Relaxed structures from a DFT study of AlMe3 adsorbed on bare NiAl(110)

They can include metastable forms and reference structures, such as a clean host or a free molecule. Learned potentials proposed many of the starting structures, and made any amorphous part.

A slab (Al33C3H9Ni32), relaxed in r2SCAN+rVV10 with the first 32 atoms held:
77
Lattice="11.4299 0 0 -5.7149 8.0822 0 0 0 27" pbc="T T F"
Al 1.429 0 5
Al 4.286 0 5
Al 7.144 0 5
Al 10.001 0 5
Ni 0 2.021 5
Ni 2.857 2.021 5
Ni 5.715 2.021 5
Ni 8.572 2.021 5
Al -1.429 4.041 5
Al 1.429 4.041 5
Al 4.286 4.041 5
Al 7.144 4.041 5
Ni -2.857 6.062 5
Ni 0 6.062 5
Ni 2.857 6.062 5
Ni 5.715 6.062 5
Ni 0 0 7.021
Ni 2.857 0 7.021
Ni 5.715 0 7.021
Ni 8.572 0 7.021
Al -1.429 2.021 7.021
Al 1.429 2.021 7.021
Al 4.286 2.021 7.021
Al 7.144 2.021 7.021
Ni -2.857 4.041 7.021
Ni 0 4.041 7.021
Ni 2.857 4.041 7.021
Ni 5.715 4.041 7.021
Al -4.286 6.062 7.021
Al -1.429 6.062 7.021
Al 1.429 6.062 7.021
Al 4.286 6.062 7.021
Al 10.001 0.009 9.043
Ni 0.006 2.022 9.002
Ni 2.86 2.017 9.017
Ni 5.714 2.022 9.009
Ni 8.568 2.026 9.006
Al -1.425 4.039 9.036
Al 4.28 4.033 9.023
Al 7.137 4.043 9.049
Ni -2.857 6.057 9.007
Ni 0.005 6.058 9.007
Al -4.285 8.072 9.022
Al -1.427 8.073 9.04
Al 1.426 8.078 9.02
Al 1.439 4.045 9.05
Ni 2.893 6.062 9.068
Ni 5.678 6.053 9.062
Ni 8.545 0.005 10.917
Ni -2.841 4.033 10.935
Ni 0.001 4.029 10.943
Ni -5.694 8.081 10.919
Ni -2.87 8.072 10.938
Ni 0.015 8.07 10.935
Ni 2.908 4.03 10.965
Ni 5.638 4.021 10.962
Al 1.423 2.015 11.122
Al 4.296 1.977 11.119
Al 7.138 2.025 11.129
Al 9.999 2.009 11.135
Al 1.41 6.047 11.11
Al 7.151 6.04 11.103
Al -1.427 6.057 11.137
Al 4.288 6.11 11.426
Al 4.656 4.195 13.318
H 3.434 7.053 13.459
C 4.25 6.335 13.59
H 5.158 6.895 13.826
H 2.161 3.55 13.892
H 7.135 4.746 14.003
H 3.225 2.164 14.11
C 3.161 3.252 14.217
H 6.762 3.053 14.291
C 6.348 4.065 14.333
H 3.948 5.807 14.509
H 3.242 3.469 15.291
H 6.125 4.284 15.385

A slab (Al33C3H9Ni32), relaxed in r2SCAN+rVV10 with the first 32 atoms held:
77
Lattice="11.4299 0 0 -5.7149 8.0822 0 0 0 27" pbc="T T F"
Al 1.429 0 5
Al 4.286 0 5
Al 7.144 0 5
Al 10.001 0 5
Ni 0 2.021 5
Ni 2.857 2.021 5
Ni 5.715 2.021 5
Ni 8.572 2.021 5
Al -1.429 4.041 5
Al 1.429 4.041 5
Al 4.286 4.041 5
Al 7.144 4.041 5
Ni -2.857 6.062 5
Ni 0 6.062 5
Ni 2.857 6.062 5
Ni 5.715 6.062 5
Ni 0 0 7.021
Ni 2.857 0 7.021
Ni 5.715 0 7.021
Ni 8.572 0 7.021
Al -1.429 2.021 7.021
Al 1.429 2.021 7.021
Al 4.286 2.021 7.021
Al 7.144 2.021 7.021
Ni -2.857 4.041 7.021
Ni 0 4.041 7.021
Ni 2.857 4.041 7.021
Ni 5.715 4.041 7.021
Al -4.286 6.062 7.021
Al -1.429 6.062 7.021
Al 1.429 6.062 7.021
Al 4.286 6.062 7.021
Al 4.292 0.001 9.041
Al 7.133 0 9.028
Ni 0.004 2.015 9.044
Ni 2.857 2.006 9.011
Ni 5.72 2.025 9.016
Ni 8.569 2.013 9.008
Al -1.433 4.045 9.023
Al 1.432 4.047 9.031
Al 4.289 4.039 9.025
Al 7.147 4.04 9.032
Ni -2.862 6.077 9.018
Ni -0.002 6.058 9.017
Ni 2.862 6.074 9.006
Ni 5.721 6.072 9.043
Al 1.393 0.002 9.081
Al 10.033 0.004 9.09
Ni -2.85 4.043 10.933
Ni -0.003 4.042 10.934
Ni 2.87 4.045 10.933
Ni 5.713 4.042 10.939
Ni 2.807 8.076 10.919
Ni 2.843 0.006 10.962
Ni 5.723 0 10.955
Al 4.295 2.019 11.133
Al -1.453 2.058 11.083
Al 1.458 2.065 11.102
Al -4.264 6.03 11.115
Al 1.423 6.05 11.145
Al 4.275 6.031 11.084
Al -1.429 6.064 11.138
Al 7.144 2.033 11.153
Ni -0.004 0.024 11.295
Al -4.046 8.051 13.207
C 10.841 0.194 13.291
H 4.117 7.86 13.277
H -0.674 1.221 13.656
H 1.717 2.549 13.885
H 7.274 5.459 13.892
H 5.58 7.688 14.114
C -3.677 6.384 14.229
C 2.096 1.593 14.258
H -2.6 6.19 14.25
H 3.181 1.7 14.356
H 1.686 1.453 15.265
H -3.998 6.555 15.264

A slab (Al33C3H9Ni32), relaxed in r2SCAN+rVV10 with the first 32 atoms held:
77
Lattice="11.4299 0 0 -5.7149 8.0822 0 0 0 27" pbc="T T F"
Al 1.429 0 5
Al 4.286 0 5
Al 7.144 0 5
Al 10.001 0 5
Ni 0 2.021 5
Ni 2.857 2.021 5
Ni 5.715 2.021 5
Ni 8.572 2.021 5
Al -1.429 4.041 5
Al 1.429 4.041 5
Al 4.286 4.041 5
Al 7.144 4.041 5
Ni -2.857 6.062 5
Ni 0 6.062 5
Ni 2.857 6.062 5
Ni 5.715 6.062 5
Ni 0 0 7.021
Ni 2.857 0 7.021
Ni 5.715 0 7.021
Ni 8.572 0 7.021
Al -1.429 2.021 7.021
Al 1.429 2.021 7.021
Al 4.286 2.021 7.021
Al 7.144 2.021 7.021
Ni -2.857 4.041 7.021
Ni 0 4.041 7.021
Ni 2.857 4.041 7.021
Ni 5.715 4.041 7.021
Al -4.286 6.062 7.021
Al -1.429 6.062 7.021
Al 1.429 6.062 7.021
Al 4.286 6.062 7.021
Al 1.427 0.009 9.02
Al 7.146 0.005 9.019
Al 9.999 0.011 9.04
Ni 0.001 2.025 9.007
Ni 8.568 2.025 9.007
Al -1.43 4.044 9.036
Al 4.29 4.05 9.024
Ni -2.863 6.059 9.001
Ni 0.005 6.056 9.005
Ni 2.859 6.061 9.01
Ni 5.712 6.065 9.015
Al -1.428 8.072 9.043
Ni 2.895 2.028 9.062
Ni 5.679 2.021 9.066
Al 1.439 4.04 9.052
Al 7.131 4.038 9.054
Ni 0.015 0.012 10.937
Ni 8.556 0.013 10.935
Ni -0.012 4.05 10.937
Ni -2.855 4.052 10.941
Ni -2.88 8.08 10.918
Ni 0.029 8.076 10.915
Ni 2.938 4.06 10.97
Ni 5.648 4.053 10.974
Al -1.43 2.026 11.136
Al 1.421 2.042 11.103
Al 7.16 2.036 11.108
Al -4.282 6.065 11.119
Al -1.426 6.073 11.134
Al 1.432 6.059 11.128
Al 4.279 6.111 11.113
Al 4.286 1.963 11.421
Al 4.084 3.887 13.309
H 5.088 0.977 13.472
C 4.301 1.728 13.591
H 3.362 1.208 13.792
H 6.627 4.339 13.888
H 1.547 3.616 13.972
H 5.654 5.788 14.129
C 5.649 4.697 14.218
C 2.406 4.199 14.309
H 2.114 5.253 14.278
H 4.593 2.228 14.529
H 5.552 4.466 15.288
H 2.601 3.947 15.359

A slab (Al33C3H9Ni32), relaxed in r2SCAN+rVV10 with the first 32 atoms held:
77
Lattice="11.4299 0 0 -5.7149 8.0822 0 0 0 27" pbc="T T F"
Al 1.429 0 5
Al 4.286 0 5
Al 7.144 0 5
Al 10.001 0 5
Ni 0 2.021 5
Ni 2.857 2.021 5
Ni 5.715 2.021 5
Ni 8.572 2.021 5
Al -1.429 4.041 5
Al 1.429 4.041 5
Al 4.286 4.041 5
Al 7.144 4.041 5
Ni -2.857 6.062 5
Ni 0 6.062 5
Ni 2.857 6.062 5
Ni 5.715 6.062 5
Ni 0 0 7.021
Ni 2.857 0 7.021
Ni 5.715 0 7.021
Ni 8.572 0 7.021
Al -1.429 2.021 7.021
Al 1.429 2.021 7.021
Al 4.286 2.021 7.021
Al 7.144 2.021 7.021
Ni -2.857 4.041 7.021
Ni 0 4.041 7.021
Ni 2.857 4.041 7.021
Ni 5.715 4.041 7.021
Al -4.286 6.062 7.021
Al -1.429 6.062 7.021
Al 1.429 6.062 7.021
Al 4.286 6.062 7.021
Ni -0.003 2.016 9.006
Ni 2.861 2.016 9.007
Al -1.427 4.034 9.02
Al 1.43 4.03 9.04
Al 4.284 4.036 9.019
Al 7.143 4.053 9.043
Ni -2.853 6.066 9.001
Ni 0.003 6.06 9.013
Ni 2.856 6.061 9.012
Ni 5.709 6.067 9.004
Al -4.287 8.08 9.036
Al 1.428 8.074 9.025
Al 4.299 0.004 9.055
Al 9.989 0.002 9.054
Ni 5.752 2.019 9.063
Ni 8.535 2.017 9.063
Ni -2.834 4.046 10.918
Ni -0.017 4.029 10.937
Ni 2.873 4.029 10.935
Ni 5.688 4.047 10.915
Ni -5.708 8.074 10.939
Ni -2.864 8.072 10.94
Ni 0.077 8.071 10.977
Ni 2.778 8.066 10.976
Al 1.429 2.016 11.136
Al 4.272 2.005 11.105
Al 10.01 2.001 11.103
Al 1.432 6.01 11.111
Al -1.431 6.062 11.117
Al 4.285 6.062 11.127
Al 7.141 6.052 11.135
Al 7.143 2.083 11.419
Al 7.189 0.161 13.307
H 6.345 3.06 13.529
C 7.153 2.325 13.595
H 8.097 2.862 13.712
H 9.752 0.15 13.949
H -1.098 8.034 13.905
H -0.257 6.506 14.154
H 3.297 6.66 14.236
C -0.155 7.593 14.233
C 3.122 7.74 14.281
H 6.966 1.839 14.566
H -0.027 7.825 15.3
H 2.96 7.997 15.336

A slab (Al33C3H9Ni32), relaxed in rev-vdW-DF2 with the first 32 atoms held:
77
Lattice="11.5225 0 0 -5.7612 8.1476 0 0 0 27.2187" pbc="T T F"
Al 1.441 0 5.04
Al 4.321 0 5.04
Al 7.202 0 5.04
Al 10.082 0 5.04
Ni 0 2.037 5.04
Ni 2.88 2.037 5.04
Ni 5.761 2.037 5.04
Ni 8.641 2.037 5.04
Al -1.441 4.074 5.04
Al 1.441 4.074 5.04
Al 4.321 4.074 5.04
Al 7.202 4.074 5.04
Ni -2.88 6.111 5.04
Ni 0 6.111 5.04
Ni 2.88 6.111 5.04
Ni 5.761 6.111 5.04
Ni 0 0 7.078
Ni 2.88 0 7.078
Ni 5.761 0 7.078
Ni 8.641 0 7.078
Al -1.441 2.037 7.078
Al 1.441 2.037 7.078
Al 4.321 2.037 7.078
Al 7.202 2.037 7.078
Ni -2.88 4.074 7.078
Ni 0 4.074 7.078
Ni 2.88 4.074 7.078
Ni 5.761 4.074 7.078
Al -4.321 6.111 7.078
Al -1.441 6.111 7.078
Al 1.441 6.111 7.078
Al 4.321 6.111 7.078
Al 1.436 0.006 9.094
Al 7.205 0.006 9.095
Al 10.082 0.012 9.114
Ni 0.005 2.042 9.077
Ni 2.916 2.037 9.133
Ni 5.727 2.043 9.128
Ni 8.637 2.043 9.078
Al -1.437 4.076 9.113
Al 1.454 4.072 9.13
Al 4.318 4.079 9.099
Al 7.189 4.071 9.13
Ni -2.885 6.106 9.071
Ni 0.007 6.108 9.075
Ni 2.884 6.11 9.085
Ni 5.757 6.11 9.079
Al -1.439 8.138 9.117
Ni 0.017 0.015 11.031
Ni 8.628 0.015 11.028
Ni -2.872 4.082 11.031
Ni -0.001 4.084 11.034
Ni -2.906 8.137 11.006
Ni 0.022 8.143 11.007
Ni 2.958 4.085 11.069
Ni 5.673 4.088 11.067
Al -1.44 2.043 11.238
Al 1.433 2.058 11.207
Al 7.206 2.052 11.204
Al -1.437 6.12 11.238
Al 1.44 6.113 11.225
Al 7.199 6.106 11.219
Al 4.321 6.165 11.206
Al 4.321 1.969 11.524
Al 4.417 3.916 13.412
H 3.526 0.967 13.595
C 4.308 1.736 13.711
H 5.269 1.229 13.885
H 6.999 3.779 14.021
H 1.857 4.241 14.034
H 6.343 5.399 14.332
H 2.769 5.748 14.263
C 6.111 4.322 14.374
C 2.825 4.651 14.357
H 4.027 2.221 14.67
H 5.945 4.063 15.436
H 2.952 4.423 15.432

A slab (Al33C3H9Ni32), relaxed in vdW-DF2 with the first 32 atoms held:
77
Lattice="11.7522 0 0 -5.8761 8.3101 0 0 0 27.7614" pbc="T T F"
Al 1.469 0 5.141
Al 4.407 0 5.141
Al 7.346 0 5.141
Al 10.283 0 5.141
Ni 0 2.078 5.141
Ni 2.938 2.078 5.141
Ni 5.876 2.078 5.141
Ni 8.814 2.078 5.141
Al -1.469 4.155 5.141
Al 1.469 4.155 5.141
Al 4.407 4.155 5.141
Al 7.346 4.155 5.141
Ni -2.938 6.233 5.141
Ni 0 6.233 5.141
Ni 2.938 6.233 5.141
Ni 5.876 6.233 5.141
Ni 0 0 7.219
Ni 2.938 0 7.219
Ni 5.876 0 7.219
Ni 8.814 0 7.219
Al -1.469 2.078 7.219
Al 1.469 2.078 7.219
Al 4.407 2.078 7.219
Al 7.346 2.078 7.219
Ni -2.938 4.155 7.219
Ni 0 4.155 7.219
Ni 2.938 4.155 7.219
Ni 5.876 4.155 7.219
Al -4.407 6.233 7.219
Al -1.469 6.233 7.219
Al 1.469 6.233 7.219
Al 4.407 6.233 7.219
Ni 2.938 6.234 9.247
Al 1.469 0.001 9.31
Al 4.408 0 9.31
Al 7.345 0.002 9.31
Al 10.284 0.003 9.311
Ni 0 2.079 9.251
Ni 2.938 2.08 9.253
Ni 5.877 2.079 9.251
Ni 8.814 2.079 9.254
Al -1.47 4.156 9.313
Al 1.471 4.156 9.314
Al 4.406 4.156 9.311
Al 7.346 4.156 9.312
Ni -2.938 6.233 9.252
Ni 0 6.232 9.254
Ni 5.876 6.232 9.254
Ni 0.001 0.002 11.278
Ni 2.938 0.001 11.275
Ni 5.876 0.001 11.278
Ni 8.814 0.005 11.277
Ni -2.939 4.157 11.282
Ni -0.001 4.157 11.279
Ni 2.943 4.159 11.292
Ni 5.876 4.157 11.278
Al -1.468 2.079 11.481
Al 1.47 2.08 11.471
Al 4.407 2.078 11.469
Al 7.344 2.079 11.481
Al -4.405 6.235 11.48
Al -1.469 6.235 11.483
Al 1.473 6.236 11.466
Al 4.404 6.237 11.463
H 5.709 4.845 14.69
H 0.61 4.915 14.72
H 1.516 6.438 14.744
H 2.239 1.979 14.788
H 4.008 1.956 14.783
H 4.852 6.394 14.751
Al 3.156 4.418 15.037
C 3.131 2.445 15.219
C 1.459 5.434 15.178
C 4.884 5.382 15.169
H 5.151 5.492 16.229
H 1.21 5.569 16.24
H 3.131 2.187 16.287
